Crystal record: Ca2AsF (P-3m1)

This crystal was modelled from Ca2NF (P-3m1; itself a randomly generated crystal) by replacing N by As.

VASP relaxed the cell in r2SCAN, with PBE PAW potentials (F, Ca_sv, As), a 520 eV cutoff, Gaussian smearing of 0.02 eV. That geometry also served for the hybrid HSE06@PBE (GPAW). A copy was also relaxed with PBE (ABINIT) and the machine-learned potential PET-MAD-S 1.6.

Computing times, on virtual CPUs of a shared server
Method | k-points | One run
r2SCAN (VASP) | 10×10×5 | not given
r2SCAN (GPAW) | 10×10×5 | 3.2 min on 6 CPUs
PBE (ABINIT) | 10×10×5 | not given
GLLB-SC (GPAW) | 10×10×5 | 5.7 min on 2 CPUs
HSE06@PBE (GPAW) | 6×6×3 | 4.6 min on 2 CPUs
PET-MAD-S 1.6 | n/a | under 1 s on 1 CPU
One run is the wall time to compute the 4-atom cell from scratch, at fixed geometry with those k-points, plus any analysis of its bands, orbitals and charges, which differs between methods.

A machine-learned potential finds that this structure, once disturbed, distorts and gains at least 281 meV per atom.

Band gap (eV): r2SCAN gives 0.37, HSE06@PBE gives 0.61, PBE gives 0.22
Formation energy (eV/atom): r2SCAN gives −2.014, PBE gives −1.839, PET-MAD-S 1.6 gives −2.042
Volume per atom (Å³): r2SCAN gives 23.84, PBE gives 24.21, PET-MAD-S 1.6 gives 23.82
Harmonic-mean electron mass (m_e): r2SCAN gives 0.178
Harmonic-mean hole mass (m_e): r2SCAN gives 0.35

In r2SCAN the gap is direct; the valence edge is mainly As p and Ca d; the conduction edge is mainly Ca s and As s. GLLB-SC in the program GPAW disagrees on the band gap, giving 1.66 eV.

At 0 K, PET-MAD-S 1.6 finds it unstable against strain.

{"space_group": "P-3m1 (No. 164)", "abc_angstrom": [4.043, 4.043, 6.736], "angles": [90, 90, 120], "sites": [["As", "1b", 0, 0, 0.5], ["F", "1a", 0, 0, 0], ["Ca", "2d", 0.6667, 0.3333, 0.2619]]}

Ca has 3 As at 2.83 and 3 F at 2.93 Å.